CsRbNa2Zn2S4 (C2)

CsRbNa2Zn2S4 was modelled from CsNaZnS2 (C2/c; itself a constructed crystal) by replacing 50% of the Cs by Rb in an ordered pattern.

Method
We optimised the atoms and lattice with plane-wave HSE06 in VASP, keeping the symmetry. We then ran LAK (VASP) on the result. For comparison we relaxed it with r2SCAN (VASP) and the machine-learned potential PET-OMAD-S.

Computing times, on virtual CPUs of a shared Intel Xeon server
Method | k-points | One run
HSE06 (VASP) | 3×3×3 | 5.2 min on 16 CPUs
r2SCAN (VASP) | 5×5×5 | 5.2 min on 8 CPUs
LAK (VASP) | 5×5×5 | 8.3 min on 4 CPUs
B3PW91 (VASP) | 3×3×3 | 2.2 min on 16 CPUs
PET-OMAD-S | n/a | under 1 s on 1 CPU
One run is the wall time to compute the 10-atom cell from scratch, at fixed geometry with those k-points, plus any analysis of its bands, orbitals and charges, which differs between methods. Semilocal runs correct the energies, forces and stresses of HSE06 (VASP) for a coarse k-mesh, and a single run's time leaves them out.

The formation energy's elemental references include the S8 molecule. The HSE06 k-mesh is coarse, which can put its gap about 0.05 eV off.

Properties
Property | Method and value
Band gap (eV) | HSE06 gives 3.44, r2SCAN gives 2.99, LAK gives 3.13
Formation energy (eV/atom) | HSE06 gives −1.123, r2SCAN gives −1.226, PET-OMAD-S gives −1.039
Volume per atom (Å³) | HSE06 gives 26.31, r2SCAN gives 25.86, PET-OMAD-S gives 25.44
Harmonic-mean electron mass (m_e) | r2SCAN gives 0.285
Harmonic-mean hole mass (m_e) | r2SCAN gives 0.91

In HSE06 the gap is direct; the valence edge is mainly S p; the conduction edge is mainly S s and Zn s. Local-orbital LDA in the program GPAW disagrees on the band gap, giving 2.07 eV.

Stability
At 0 K, PET-OMAD-S finds almost no stiffness against one strain.

Structure
The crystal is monoclinic, C2 (No. 5), with a = 7.983 Å, b = 12.040 Å, c = 6.447 Å, β = 121.9°. Its sites are Na 2b (0, 0.7596, 1/2), 2a (0, 0.2422, 0); S 4c (0.180, 0.3958, 0.366), 4c (0.319, 0.1075, 0.132); Zn 2b (0, 0.4972, 1/2), 2a (0, 0.5058, 0); Rb 2b (0, 0.1125, 1/2); Cs 2a (0, 0.8761, 0).